Relaxed structures: amorphous SiO2/HfO2 with an oxide layer of 50% Sr and 50% Th

Each slab has the added oxide between SiO2 below and HfO2 above. Learned potentials melted, quenched and relaxed it. DFT then relaxed only its middle, for up to 12 steps.

A slab (Hf24O108Si24Sr4Th4), relaxed in r2SCAN:
164
Lattice="10.5 0 0 0 10.5 0 0 0 30" pbc="T T F"
O 5.676 0.878 5.385
O 5.989 3.707 5.517
O 4.788 8.552 5.601
O 7.83 5.786 5.793
O 5.156 6.067 6.147
O -0.001 6.681 6.24
Si 5.198 10.013 6.204
Si 5.959 2.256 6.267
Si 6.423 5.077 6.293
O 2.629 6.923 6.279
Si 4.192 7.309 6.507
Si 8.938 6.659 6.647
O 8.448 8.192 6.64
O 2.158 2.069 6.661
O 1.403 4.589 6.657
O 8.978 0.225 6.875
O 7.445 2.252 6.89
O 3.774 10.405 6.873
Si 1.363 6.176 6.98
O 10.113 2.678 7.183
O 6.44 9.789 7.225
Si 1.163 3.161 7.343
O 4.737 2.256 7.367
Si 8.029 9.513 7.433
Si 3.377 1.341 7.457
Si 8.837 1.728 7.488
O 6.666 4.734 7.887
O 4.245 7.67 8.104
O 8.926 6.031 8.158
O 1.363 6.406 8.607
O 6.693 7.176 8.728
Si 7.486 5.762 8.841
O 1.645 3.34 8.899
O 2.813 1.052 8.954
O 8.263 9.516 9.043
O 8.643 1.626 9.095
Si 5.213 7.354 9.345
Si 2.488 2.357 9.911
Si 8.383 0.276 10.066
O 4.545 6.179 10.237
Si 1.194 6.509 10.188
O 7.8 5.233 10.301
O 5.228 8.677 10.335
O 3.979 2.818 10.488
O 10.184 6.673 10.681
O 6.917 0.22 10.825
O 2.255 7.65 10.821
O 2.095 5.322 10.98
O 9.52 10.436 11.108
O 1.58 2.019 11.18
Si 3.353 6.433 11.346
Si 8.994 5.676 11.357
Si 5.698 9.811 11.43
Sr 1.231 10.155 11.63
O 4.493 0.458 11.655
Si 4.576 2.096 11.84
O 9.795 4.355 11.753
O 6.095 2.541 12.336
O 8.21 6.535 12.432
Th 1.139 3.808 12.8
O 3.879 6.39 12.806
O 6.009 9.123 12.86
O 3.576 2.594 13.024
Sr 8.437 8.776 13.22
O 8.078 1.098 13.63
Sr 6.157 5.958 13.601
O 10.408 10.149 13.687
Si 6.832 2.141 13.766
O 10.428 2.306 13.755
Si 9.657 0.987 14.135
O 0.315 5.584 14.134
O 7.33 3.546 14.479
O 5.672 1.52 14.698
Hf 3.94 2.638 15.032
O 2.04 3.405 14.962
O 4.752 4.534 15.077
O 8.444 6.9 15.135
Si 9.71 5.947 15.242
Sr 4.983 9.534 15.295
O 3.292 0.825 15.62
O 9.59 0.867 15.8
O 9.302 4.418 15.868
O 7.75 9.373 15.891
Si 7.748 3.925 16.048
O 2.55 8.778 16.203
O 5.397 7.213 16.429
O 6.917 5.195 16.624
O 0.109 6.368 16.579
O 10.423 9.07 16.572
Si 9.075 10.009 16.559
Th 1.616 0.277 16.824
Th 1.257 4.251 16.78
Hf 4.781 5.355 16.819
O 7.518 2.72 17.074
O 3.636 3.256 17.07
O 2.782 5.995 17.193
Hf 1.485 7.63 17.357
Th 7.37 7.645 17.528
O 0.492 2.292 17.619
O 8.777 10.208 18.131
O 5.922 9.192 18.404
O 5.396 4.296 18.637
O 1.649 9.2 18.599
O 9.068 4.316 18.891
O 2.955 0.999 18.972
Hf 3.862 2.778 19.013
O 1.992 3.784 19.04
Hf 7.274 2.968 19.063
O 9.066 7.826 19.319
O 5.651 1.662 19.425
O 0.737 6.339 19.359
Hf 10.413 2.713 19.497
O 7.115 6.349 19.55
O 8.612 1.724 19.767
O 3.826 6.417 20.018
Hf 5.626 10.192 20.02
O 0.456 0.94 20.147
Hf 9.262 5.938 20.084
Hf 9.222 9.958 20.071
Hf 2.175 5.356 20.324
Hf 2.039 10.158 20.286
Hf 5.545 5.45 20.354
O 3.885 3.906 20.776
O 7.107 4.036 20.79
O 3.904 9.451 20.759
O 7.359 9.541 20.776
O 0.289 4.219 20.858
O 0.375 9.07 20.875
O 2.095 0.057 22.427
O 5.595 0.06 22.428
O 9.088 0.062 22.429
O 2.096 5.307 22.427
O 5.594 5.31 22.426
O 9.087 5.311 22.427
O 2.1 2.781 22.619
O 5.6 2.783 22.624
O 9.099 2.785 22.625
O 2.1 8.031 22.62
O 5.601 8.034 22.625
O 9.098 8.036 22.625
Hf 0.35 3.897 22.911
Hf 3.849 3.898 22.911
Hf 7.348 3.901 22.914
Hf 0.35 9.147 22.912
Hf 3.851 9.148 22.913
Hf 7.348 9.151 22.916
Hf 2.1 1.312 24.011
Hf 5.599 1.313 24.014
Hf 9.098 1.315 24.014
Hf 2.1 6.561 24.009
Hf 5.6 6.561 24.013
Hf 9.098 6.564 24.012
O 0.346 0.018 24.381
O 3.85 0.018 24.384
O 7.345 0.021 24.388
O 0.352 2.459 24.438
O 3.848 2.46 24.438
O 7.351 2.463 24.44
O 0.346 5.268 24.379
O 3.849 5.267 24.383
O 7.345 5.271 24.386
O 0.352 7.709 24.437
O 3.849 7.709 24.438
O 7.351 7.712 24.44

A slab (Hf24O108Si24Sr4Th4), relaxed in r2SCAN:
164
Lattice="10.5 0 0 0 10.5 0 0 0 29" pbc="T T F"
O 1.223 1.496 5.246
O 0.797 4.043 5.239
O 8.543 4.627 5.215
O 10.306 6.548 5.237
O 3.434 2.932 5.53
O 5.775 4.204 5.476
O 0.224 9.252 5.574
Si 10.056 5 5.719
Si 1.808 2.898 5.855
Si 1.114 0.074 6.027
Si 7.151 4.893 6.039
O 6.842 6.506 6.071
O 2.092 7.518 6.067
Si 0.482 7.724 6.119
O 2.669 10.062 6.08
Si 4.738 3.371 6.433
O 4.549 8.046 6.377
Si 3.081 8.616 6.715
Si 5.918 7.465 7.008
O 5.706 2.26 7.203
O 0.391 0.531 7.395
O 10.038 4.964 7.35
O 1.788 3.089 7.492
O 7.397 4.171 7.485
O 6.677 8.809 7.49
O 8.363 1.619 7.58
O 4.088 4.281 7.629
O 0.072 7.45 7.694
Si 7.131 2.637 7.97
Si 9.507 0.617 8.203
O 5.611 6.534 8.3
O 2.691 8.867 8.28
O 8.942 9.605 8.307
Si 2.647 4.184 8.365
O 1.87 5.605 8.354
Si 0.286 5.98 8.375
Si 7.537 9.067 8.835
O 6.985 2.745 9.563
O 9.809 1.121 9.718
O 6.847 10.291 9.702
O 2.939 3.587 9.81
Si 5.787 7.114 9.788
O 7.297 7.761 9.781
O 10.293 5.739 9.886
Si 3.066 8.929 9.887
O 4.578 8.178 10.107
O 3.258 0.001 10.332
O 5.674 5.893 10.805
O 9.111 3.655 10.944
Si 7.659 2.945 10.998
O 2.118 8.277 10.989
Si 9.54 0.634 11.246
Si 10.24 4.816 11.208
Si 6.532 0.124 11.264
Si 2.756 3.611 11.383
O 5.259 1.116 11.482
O 7.895 1.328 11.52
O 9.357 9.575 11.506
O 1.212 4.152 11.658
Si 3.694 0.678 11.759
O 6.583 3.666 11.942
O 2.881 2.12 12.016
O 3.936 4.497 12.082
Si 5.554 4.917 12.096
O 0.127 1.137 12.281
O 6.425 9.43 12.274
O 9.787 5.765 12.432
Sr 3.952 7.645 12.695
O 3.4 10.223 13.028
Th 0.578 9.229 13.099
O 5.884 5.789 13.364
O 9.209 3.644 13.739
O 1.806 7.597 13.816
Sr 1.051 2.597 14.024
Si 9.668 5.223 13.977
O 8.358 1.198 14.486
Sr 7.124 9.681 14.512
O 0.644 5.219 14.646
O 1.21 0.224 14.707
O 8.533 5.939 14.833
Si 8.418 2.734 14.861
O 3.885 6.21 14.887
O 9.613 8.778 14.93
O 6.971 3.377 15.241
O 5.326 0.733 15.449
Hf 2.13 6.473 15.509
Th 5.944 5.655 15.727
Th 3.153 0.198 15.801
O 2.492 2.339 16.016
O 9.47 2.799 16.125
O 6.825 7.824 16.127
Sr 9.822 0.302 16.302
O 2.276 8.311 16.375
Th 9.138 7.238 16.643
Hf 5.913 2.26 16.661
O 4.808 3.938 16.866
O 2.383 5.324 17.318
O 10.282 5.372 17.312
O 7.608 10.076 17.535
O 7.711 5.14 17.572
O 5.022 6.746 17.555
O 1.281 0.147 17.733
O 4.345 1.618 17.757
Hf 2.848 3.292 17.764
O 4.141 9.476 17.926
O 7.338 2.266 18.028
Hf 9.249 3.679 17.957
Hf 6.138 8.518 18.052
O 0.84 3.223 18.301
O 0.352 7.587 18.323
Hf 1.987 8.702 18.322
O 8.011 7.676 18.541
Hf 1.01 5.694 18.966
Hf 7.956 0.618 19.249
O 9.44 2.075 19.265
Hf 4.32 6.037 19.328
Hf 4.121 0.481 19.371
Hf 0.802 1.244 19.425
Hf 7.505 5.982 19.441
O 2.632 7.165 19.402
O 2.692 1.99 19.48
O 2.732 4.64 19.731
O 9.457 4.947 19.735
O 6.059 10.211 19.712
O 5.933 4.749 19.81
O 5.87 7.387 19.762
O 9.647 10.151 19.766
O 2.435 9.97 19.894
O 0.782 0.692 21.462
O 4.289 0.689 21.457
O 7.794 0.689 21.457
O 0.792 5.944 21.471
O 4.298 5.943 21.462
O 7.793 5.942 21.466
O 4.293 3.415 21.648
O 0.79 3.418 21.66
O 7.792 3.414 21.657
O 0.788 8.664 21.663
O 4.289 8.663 21.656
O 7.792 8.661 21.658
Hf 2.543 4.534 21.947
Hf 6.043 4.532 21.945
Hf 2.539 9.781 21.945
Hf 6.041 9.777 21.939
Hf 9.539 9.781 21.946
Hf 9.54 4.534 21.952
Hf 0.789 1.946 23.047
Hf 4.291 1.946 23.039
Hf 7.79 1.941 23.043
Hf 4.292 7.194 23.049
Hf 0.79 7.197 23.056
Hf 7.79 7.194 23.053
O 6.041 0.649 23.409
O 2.538 0.653 23.413
O 9.536 0.65 23.42
O 2.549 5.902 23.421
O 6.042 5.899 23.422
O 9.54 5.901 23.428
O 2.544 3.094 23.468
O 6.038 3.091 23.469
O 9.538 3.093 23.477
O 2.54 8.345 23.477
O 6.04 8.343 23.473
O 9.538 8.345 23.481

A slab (Hf24O108Si24Sr4Th4), relaxed in r2SCAN:
164
Lattice="10.5 0 0 0 10.5 0 0 0 30" pbc="T T F"
O 5.078 5.465 5.514
O 4.267 8.167 5.46
O 4.216 2.88 5.589
O 3.462 0.288 5.703
O 9.48 2.924 5.901
O 1.594 2.156 5.983
O 6.843 3.628 5.953
Si 5.203 6.975 6.14
O 1.657 8.867 6.099
Si 5.261 3.991 6.214
O 6.788 7.422 6.242
Si 3.259 9.254 6.211
O 10.28 0.239 6.336
Si 3.172 1.799 6.26
O 8.656 5.58 6.423
Si 0.085 1.847 6.532
Si 8.335 3.964 6.527
O 9.494 8.159 6.472
Si 0.212 9.227 6.823
Si 8.275 7.118 6.904
O 4.516 6.729 7.579
O 4.916 3.97 7.826
O 3.715 9.208 7.781
O 3.427 1.845 7.871
O 0.013 2.103 8.133
O 8.313 3.641 8.108
O 0.502 9.185 8.441
O 8.092 7.309 8.524
Si 3.869 7.798 8.579
Si 4.4 2.756 8.799
Si 9.313 2.744 9.002
O 2.362 7.375 9.007
O 5.733 1.923 9.194
Si 1.023 8.151 9.55
O 8.619 1.441 9.685
O 3.683 3.527 9.981
O 10.262 7.19 10.022
Si 8.671 7.632 9.991
O 4.636 8.109 9.963
O 8.608 9.229 10.098
O 10.12 3.631 10.179
Si 8.28 0.193 10.668
O 1.388 9.163 10.73
O 6.687 0.205 10.944
Si 5.994 1.689 10.869
O 1.842 2.385 11.225
O 7.782 6.903 11.203
Si 3.411 2.734 11.362
O 4.418 1.484 11.465
Si 0.607 3.408 11.46
Si 4.218 7.947 11.51
O 3.471 6.496 11.614
O 6.798 2.678 11.802
O 9.133 0.285 12.031
O 1.288 4.832 12.099
O 5.639 8.19 12.277
O 3.357 9.13 12.286
Si 1.661 9.206 12.315
O 3.665 3.866 12.467
Si 2.87 5.274 12.53
O 10.246 2.572 12.555
Si 6.858 7.15 12.553
O 1.171 0.187 12.833
Si 10.247 0.971 12.972
O 1.15 7.958 13.083
O 6.049 5.939 13.313
O 7.945 7.81 13.57
Sr 10.226 6.431 13.873
O 3.241 5.736 14.032
Sr 7.928 2.869 14.084
O 9.713 0.984 14.475
Si 4.834 6.012 14.54
Th 4.426 9.891 14.532
O 9.766 4.297 14.717
O 4.681 7.562 15.027
O 4.405 1.499 15.052
Si 8.03 8.308 15.149
O 2.35 9.703 15.287
O 9.562 8.69 15.512
O 6.878 9.392 15.472
O 5.219 4.935 15.64
O 7.984 6.934 16.046
Th 0.604 0.312 16.235
O 1.418 2.496 16.217
O 0.673 6.128 16.305
Hf 0.069 3.994 16.436
O 8.96 2.834 16.79
Sr 2.764 7.645 16.792
O 4.417 10.051 16.784
Th 4.038 1.851 17.157
Hf 9.773 7.196 17.237
O 6.345 1.395 17.432
Sr 6.584 5.559 17.428
O 0.456 8.817 17.665
Th 6.267 9.549 17.802
O 9.63 0.569 17.998
O 9.29 5.272 17.95
O 5.063 7.58 18.143
O 2.311 0.685 18.262
Hf 8.108 2.073 18.392
O 8.168 8.22 18.479
O 1.177 3.875 18.776
O 6.949 3.687 18.919
O 4.191 3.66 19.06
O 2.658 7.069 19.221
Hf 9.758 9.54 19.262
O 4.699 0.22 19.488
O 7.64 0.297 19.507
O 10.135 7.276 19.529
Hf 9.959 4.591 19.72
O 9.264 2.777 19.975
Hf 4.586 7.295 20.039
Hf 2.728 0.205 20.127
O 6.262 6.034 20.051
Hf 2.498 3.96 20.246
O 0.987 9.529 20.313
Hf 5.719 3.974 20.374
Hf 7.878 7.318 20.421
O 6.155 8.635 20.456
Hf 1.365 7.422 20.597
O 1.046 5.393 20.846
Hf 6.219 0.251 20.854
O 2.95 2.064 20.896
O 3.906 5.412 20.958
O 8.727 5.584 21.008
O 3.463 8.865 20.969
O 8.827 9.004 21.039
O 5.921 2.149 21.094
O 2.241 0.29 22.586
O 7.491 0.287 22.586
O 2.241 3.788 22.587
O 7.489 3.789 22.588
O 2.241 7.289 22.585
O 7.492 7.285 22.585
O 4.769 0.289 22.787
O 10.021 0.286 22.786
O 4.769 3.791 22.786
O 10.019 3.783 22.787
O 4.77 7.289 22.784
O 10.02 7.286 22.783
Hf 3.659 2.04 23.07
Hf 8.908 2.034 23.072
Hf 3.658 5.54 23.071
Hf 8.909 5.535 23.07
Hf 3.659 9.038 23.071
Hf 8.909 9.037 23.07
Hf 0.997 0.284 24.173
Hf 6.244 0.287 24.173
Hf 0.995 3.783 24.173
Hf 6.244 3.789 24.174
Hf 0.994 7.285 24.172
Hf 6.246 7.287 24.172
O 2.292 2.036 24.544
O 7.539 2.036 24.542
O 2.293 5.539 24.544
O 7.543 5.54 24.545
O 2.292 9.036 24.544
O 7.541 9.04 24.542
O 5.098 2.041 24.599
O 10.351 2.034 24.598
O 5.101 5.541 24.598
O 10.352 5.535 24.595
O 5.101 9.037 24.597
O 10.351 9.035 24.597

A slab (Hf24O108Si24Sr4Th4), relaxed in r2SCAN:
164
Lattice="10.5 0 0 0 10.5 0 0 0 30" pbc="T T F"
O 6.141 0.869 5.483
O 4.824 8.987 5.604
O 6.362 3.542 5.71
O 5.346 5.989 5.661
O 8.602 1.873 5.77
O 3.577 0.885 6.103
Si 7.016 2.098 6.11
Si 4.957 0.007 6.211
O 0.947 1.643 6.244
O 10.083 3.88 6.233
O 1.465 5.712 6.337
O 9.335 6.486 6.294
Si 5.143 7.518 6.271
Si 9.977 2.309 6.579
Si 5.979 4.816 6.639
Si 10.425 5.354 6.789
O 6.708 7.78 6.751
Si 2.174 0.802 6.924
O 1.809 9.721 6.896
O 3.753 7.246 7.134
Si 7.979 6.825 7.169
O 7.331 5.355 7.358
Si 2.366 6.455 7.488
O 6.782 2.084 7.723
O 5.356 10.391 7.809
O 5.014 4.557 7.92
O 1.222 7.476 8.033
O 9.706 1.882 8.125
Si 1.21 9.049 8.243
O 10.347 5.186 8.405
O 2.41 1.189 8.52
O 8.545 7.534 8.489
O 10.334 9.829 8.518
Si 6.513 0.741 8.58
O 2.702 5.34 8.615
O 7.905 10.429 8.598
Si 9.359 0.531 8.959
Si 4.13 4.897 9.236
O 3.901 3.254 9.558
O 2.129 9.414 9.582
Si 2.399 0.481 9.961
O 6.088 1.403 9.996
Si 10.163 5.397 9.985
Si 8.497 7.005 10.017
O 8.508 5.354 10.147
Si 4.725 2.208 10.442
O 10.139 7.03 10.457
O 3.849 0.812 10.613
O 9.276 0.794 10.566
O 4.697 5.454 10.634
O 7.321 7.797 10.759
O 0.66 4.526 10.859
O 1.41 1.096 11.052
O 5.003 3.003 11.813
Si 9.047 0.318 12.108
Si 4.521 4.594 12.105
O 8.895 9.192 12.198
O 2.892 4.544 12.295
Si 1.295 4.403 12.387
Si 7.647 8.052 12.359
Sr 4.812 10.318 12.646
O 7.71 0.963 12.746
Si 1.294 1.37 12.689
O 8.521 6.798 12.819
O 0.861 2.927 12.888
O 2.597 7.856 12.881
O 10.399 0.524 13
O 6.428 8.592 13.182
O 5.331 5.127 13.334
O 0.55 5.506 13.296
Th 0.224 7.75 13.303
O 2.55 0.909 13.528
Sr 8.602 4.892 14.28
Si 7.28 1.185 14.363
Si 3.119 8.081 14.379
O 5.663 1.201 14.467
O 4.016 9.393 14.631
O 7.917 2.613 14.808
O 9.522 7.795 15.089
O 1.649 8.193 15.174
O 8.023 0.048 15.268
O 3.84 7.019 15.42
Sr 6.184 8.224 15.589
O 2.776 3.34 15.744
Sr 4.868 4.702 15.654
Th 3.743 0.92 15.993
O 7.305 5.576 16.178
O 10.13 4.25 16.475
O 0.171 0.458 16.727
Th 9.054 2.089 16.798
Th 9.413 9.151 16.884
O 5.34 10.058 16.911
Hf 2.416 7.687 17.044
Hf 1.625 3.835 17.22
O 2.472 9.731 17.293
O 2.726 5.591 17.506
O 5.066 2.115 17.688
O 2.57 1.953 17.815
Hf 8.506 5.429 17.768
O 7.956 0.471 17.937
O 0.596 7.552 17.87
O 7.971 7.6 17.971
O 7.786 3.491 18.095
O 0.268 2.397 18.351
Hf 6.04 0.475 18.48
O 3.852 7.618 18.493
Hf 1.421 0.408 18.674
O 10.123 5.024 19.106
O 10.216 9.736 19.067
O 3.99 0.323 19.375
O 2.3 4.045 19.407
Hf 3.789 2.427 19.488
O 7.318 5.535 19.463
Hf 3.542 5.727 19.471
O 4.929 4.243 19.561
O 6.064 9.277 19.644
Hf 7.173 7.565 19.855
Hf 0.41 8.044 19.894
Hf 0.21 3.424 20.033
Hf 7.036 3.551 19.97
Hf 3.994 8.92 20.038
O 1.997 9.357 20.004
O 5.774 1.914 20.295
O 1.877 1.724 20.391
O 8.894 2.568 20.418
O 2.072 6.794 20.443
O 5.235 6.98 20.471
O 9.069 7.352 20.492
O 0.246 3.1 22.083
O 3.74 3.103 22.081
O 7.248 3.1 22.08
O 0.245 8.35 22.078
O 3.74 8.352 22.078
O 7.247 8.35 22.075
O 0.249 0.574 22.273
O 3.748 0.577 22.272
O 7.249 0.575 22.274
O 0.25 5.822 22.274
O 3.747 5.826 22.273
O 7.25 5.824 22.267
Hf 1.998 1.694 22.565
Hf 5.499 1.692 22.564
Hf 9 1.692 22.565
Hf 1.998 6.943 22.564
Hf 5.5 6.942 22.559
Hf 9 6.941 22.561
Hf 0.249 4.357 23.667
Hf 3.748 4.359 23.664
Hf 7.25 4.358 23.66
Hf 0.248 9.605 23.663
Hf 3.747 9.609 23.662
Hf 7.249 9.604 23.661
O 1.997 3.067 24.037
O 5.497 3.067 24.032
O 8.999 3.064 24.036
O 1.996 8.316 24.033
O 5.498 8.316 24.027
O 8.998 8.313 24.03
O 1.999 0.258 24.092
O 5.498 0.256 24.09
O 8.999 0.255 24.092
O 2.001 5.509 24.094
O 5.501 5.508 24.088
O 8.997 5.507 24.09

A slab (Hf24O108Si24Sr4Th4), relaxed in r2SCAN:
164
Lattice="10.5 0 0 0 10.5 0 0 0 29" pbc="T T F"
O 1.266 4.502 5.086
O 0.423 7.21 5.195
O 9.204 5.132 5.263
O 2.024 1.841 5.412
O 6.231 4.824 5.451
O 7.524 7.031 5.52
O 1.295 9.807 5.48
O 9.134 9.117 5.635
O 6.347 9.361 5.601
Si 0.225 5.643 5.651
O 3.734 3.728 5.795
Si 2.143 3.384 5.915
Si 7.704 5.474 5.858
Si 0.193 8.676 5.92
O 3.873 10.435 6.003
Si 2.305 0.413 6.145
Si 7.675 8.526 6.082
Si 4.957 4.532 6.48
Si 5.14 9.681 6.676
O 4.251 5.845 7.118
O 0.579 5.734 7.245
O 7.866 5.01 7.406
O 4.654 8.32 7.416
O 1.551 3.405 7.457
O 0.396 8.59 7.511
O 2.048 0.667 7.729
O 5.615 3.677 7.697
O 7.579 8.41 7.707
O 5.914 10.472 7.878
O 7.849 2.363 8.146
Si 7.139 3.821 8.226
Si 4.088 7.032 8.206
Si 1.022 4.642 8.369
O 2.556 7.418 8.556
Si 7.001 9.549 8.701
O 10.336 1.321 8.826
Si 1.189 8.236 8.859
Si 1.326 0.786 9.116
Si 8.775 1.51 9.227
O 8.222 10.464 9.187
O 10.247 4.355 9.296
O 2.309 4.729 9.386
O 4.885 6.837 9.588
O 1.395 9.717 9.639
O 6.967 4.086 9.848
O 2.166 1.923 9.95
O 0.375 7.418 10.012
O 4.436 3.589 10.122
O 6.386 8.961 10.051
Si 2.851 3.436 10.241
Sr 8.678 5.973 10.322
O 8.693 1.944 10.747
Si 5.862 3.198 10.803
Si 5.682 7.649 10.784
O 5.849 1.611 10.878
O 6.825 6.806 11.42
Si 0.717 7.211 11.648
Sr 10.26 3.361 11.734
O 2.481 3.541 11.796
O 4.653 8.431 11.8
Sr 7.509 0.181 11.89
O 0.317 5.708 11.961
O 2.276 7.423 12.055
O 5.946 3.78 12.344
O 10.275 8.317 12.397
Sr 4.181 1.404 12.859
Si 3.457 8.252 12.892
O 2.942 9.675 13.458
O 6.607 1.611 13.64
Si 6.876 3.195 13.629
O 8.329 3.909 13.551
Th 2.423 4.902 13.633
O 0.827 3.206 13.82
Si 9.468 8.284 13.834
O 8.216 9.316 13.798
O 3.84 7.214 14.07
O 8.996 6.821 14.182
O 9.384 1.379 14.378
O 3.679 3.115 14.477
Si 0.032 2.394 14.927
O 0.832 5.71 14.875
O 10.336 9.066 15.031
O 6.381 3.788 15.12
O 6.442 6.529 15.501
Hf 8.671 10.412 15.504
Th 8.347 5.322 15.598
O 1.117 1.398 15.689
O 3.342 5.343 15.745
Th 2.072 9.748 15.775
O 4.376 9.518 15.917
O 9.887 3.293 16.132
Hf 4.644 3.697 16.121
Hf 4.657 6.962 16.067
O 6.901 10.127 16.34
Hf 1.364 6.1 16.656
O 2.504 7.723 16.683
O 10.01 6.807 17.02
Si 5.544 9.637 17.023
O 9.432 0.151 17.361
O 4.75 2.259 17.419
O 5.035 5.291 17.477
O 1.626 4.444 17.744
O 5.502 8.084 17.666
O 1.87 0.09 17.846
Th 0.36 2.002 17.948
O 8.332 5.267 18.202
O 5.287 10.342 18.462
O 8.672 2.199 18.676
Hf 9.305 7.241 18.839
O 7.862 8.758 19.144
O 0.309 8.499 19.178
Hf 5.004 1.769 19.333
Hf 8.57 0.139 19.353
Hf 5.151 5.039 19.454
O 3.68 3.455 19.596
Hf 8.589 3.963 19.623
Hf 1.851 9.673 19.632
O 0.156 3.433 19.724
O 6.47 3.539 19.662
Hf 1.969 4.465 19.7
O 3.538 8.604 19.74
Hf 5.455 8.565 19.737
O 10.465 0.629 19.97
O 3.317 5.962 20.021
O 6.351 6.613 19.983
O 3.333 0.877 20.09
O 6.819 0.88 20.1
O 10.226 5.997 20.061
O 1.591 4.859 21.669
O 5.095 4.851 21.672
O 8.591 4.854 21.669
O 1.586 10.105 21.669
O 5.092 10.101 21.674
O 8.583 10.104 21.672
O 1.591 2.129 21.871
O 5.092 2.126 21.878
O 8.589 2.129 21.873
O 1.589 7.381 21.855
O 5.088 7.375 21.863
O 8.586 7.379 21.859
Hf 10.338 6.264 22.147
Hf 3.339 1.015 22.165
Hf 6.84 1.012 22.166
Hf 10.338 1.015 22.159
Hf 3.337 6.262 22.153
Hf 6.838 6.26 22.153
Hf 1.587 8.845 23.248
Hf 1.591 3.601 23.255
Hf 5.093 3.597 23.259
Hf 8.593 3.6 23.257
Hf 5.089 8.842 23.253
Hf 8.587 8.843 23.251
O 3.338 4.888 23.625
O 6.843 4.887 23.628
O 10.34 4.89 23.62
O 3.334 10.133 23.627
O 6.837 10.131 23.633
O 10.334 10.134 23.623
O 3.341 2.449 23.692
O 6.843 2.447 23.694
O 10.342 2.449 23.686
O 3.336 7.693 23.679
O 6.838 7.691 23.68
O 10.339 7.694 23.675

A slab (Hf24O108Si24Sr4Th4), relaxed in r2SCAN:
164
Lattice="10.5 0 0 0 10.5 0 0 0 29" pbc="T T F"
O 4.432 2.27 5.03
O 1.666 3.479 5.146
O 6.175 0.134 5.315
O 7.003 2.709 5.447
O 9.395 3.806 5.374
O 8.606 9.774 5.698
Si 5.783 1.675 5.757
Si 3.135 2.977 5.763
O 7.207 5.324 5.989
O 6.801 7.912 5.971
O 0.163 8.031 6.021
Si 0.353 3.848 6.098
Si 7.929 3.869 6.1
Si 7.053 9.508 6.141
O 0.58 0.2 6.255
O 3.737 4.37 6.328
Si 10.016 9.482 6.438
O 2.503 6.864 6.474
O 0.433 5.36 6.715
O 2.725 1.775 6.768
Si 6.63 6.561 6.876
Si 0.928 6.899 6.927
Si 3.577 5.791 7.073
O 0.365 2.667 7.245
O 5.041 6.431 7.165
Si 1.262 1.297 7.258
O 5.627 1.62 7.391
O 8.175 3.65 7.687
O 6.676 9.743 7.714
O 9.646 9.429 8.006
O 7.392 6.573 8.321
Si 6.426 0.661 8.449
O 2.892 5.455 8.505
O 0.65 7.372 8.483
O 1.536 0.612 8.686
O 7.923 1.244 8.711
Si 8.191 2.815 9.057
Si 10.308 8.543 9.176
O 5.815 0.429 9.925
O 6.94 3.304 9.969
O 4.897 4.901 9.998
Si 3.39 5.486 10.016
O 9.457 2.961 10.058
Si 1.778 0.11 10.21
O 3.4 0.141 10.207
Sr 6.897 7.746 10.166
O 0.911 9.227 10.151
O 9.283 7.978 10.269
O 3.521 7.011 10.524
Si 5.687 3.773 10.809
Si 4.615 0.892 10.938
O 2.403 4.636 10.942
O 4.679 2.521 11.074
O 1.404 0.714 11.644
Si 9.562 2.933 11.696
O 5.096 8.538 11.82
Si 3.647 7.706 11.989
O 0.59 3.168 12.1
O 6.152 4.542 12.194
Th 10.347 7.376 12.216
O 2.264 8.503 12.235
O 8.954 1.566 12.299
O 8.037 6.626 12.32
O 8.748 4.174 12.35
Si 1.755 4.252 12.388
O 4.656 0.387 12.49
O 7.155 10.171 12.516
Si 7.574 5.168 12.824
Si 5.668 9.646 12.912
O 0.994 5.591 12.967
O 3.939 6.723 13.21
Si 7.797 1.006 13.324
O 2.824 3.682 13.443
O 10.415 9.058 13.45
Hf 1.52 10.172 13.39
O 6.591 2.079 13.537
Th 4.977 3.417 14.448
O 7.258 5.152 14.426
O 5.656 9.066 14.4
O 2.947 9.448 14.628
O 8.33 0.588 14.761
O 1.289 0.87 14.981
Th 4.131 7.442 15.322
Sr 1.592 4.726 15.52
O 4.185 5.174 15.457
O 4.13 1.69 15.614
O 9.805 3.902 15.743
O 1.77 7.193 15.793
Sr 6.361 0.206 16.24
Hf 2.833 0.282 16.197
Hf 8.138 4.618 16.193
Sr 9.872 1.504 16.298
O 6.87 3.112 16.413
Si 0.896 7.864 16.999
O 9.814 7.929 16.958
O 4.186 9.343 16.97
O 1.623 9.291 17.441
O 8.286 0.303 17.824
O 1.976 1.326 17.844
O 8.22 5.746 17.847
O 1.843 4.205 17.891
O 4.688 6.848 17.869
O 4.899 4.118 18.103
O 4.99 1.483 18.173
O 1.525 7.003 18.29
Hf 6.474 2.901 18.455
Hf 3.254 2.973 18.55
Hf 3.287 8.133 18.478
O 8.522 2.968 18.657
Th 8.465 8.212 18.859
O 6.367 9.401 19.127
O 10.089 9.826 19.502
Hf 1.425 0.314 19.586
Hf 8.741 1.055 19.563
Hf 1.517 5.375 19.591
Hf 5.064 5.646 19.555
Hf 5.065 0.179 19.706
O 3.244 9.674 19.724
Hf 8.607 5.006 19.752
O 6.645 4.285 19.914
O 3.281 4.394 20.002
O 10.429 4.353 19.952
O 9.875 6.888 19.989
O 6.749 1.537 20.092
O 0.049 1.732 20.096
O 3.178 1.673 20.128
O 6.875 6.834 20.052
O 3.39 6.937 20.12
O 1.536 0.469 21.74
O 5.037 0.473 21.74
O 8.544 0.469 21.741
O 1.535 5.719 21.741
O 5.034 5.722 21.739
O 8.544 5.72 21.741
O 1.536 2.997 21.937
O 5.032 3 21.933
O 8.533 2.997 21.938
O 1.532 8.247 21.94
O 5.032 8.249 21.937
O 8.53 8.246 21.939
Hf 3.283 1.886 22.224
Hf 6.782 1.887 22.225
Hf 10.284 1.884 22.224
Hf 3.281 7.136 22.226
Hf 6.78 7.136 22.227
Hf 10.281 7.134 22.227
Hf 1.535 4.471 23.326
Hf 5.033 4.471 23.324
Hf 8.536 4.471 23.325
Hf 1.533 9.721 23.326
Hf 5.033 9.722 23.325
Hf 8.533 9.72 23.326
O 3.283 0.516 23.697
O 6.785 0.516 23.695
O 10.285 0.514 23.698
O 6.781 3.326 23.75
O 10.285 3.325 23.748
O 3.283 5.767 23.698
O 6.784 5.765 23.696
O 10.285 5.765 23.701
O 3.285 3.325 23.75
O 3.284 8.576 23.751
O 6.779 8.575 23.753
O 10.28 8.574 23.75
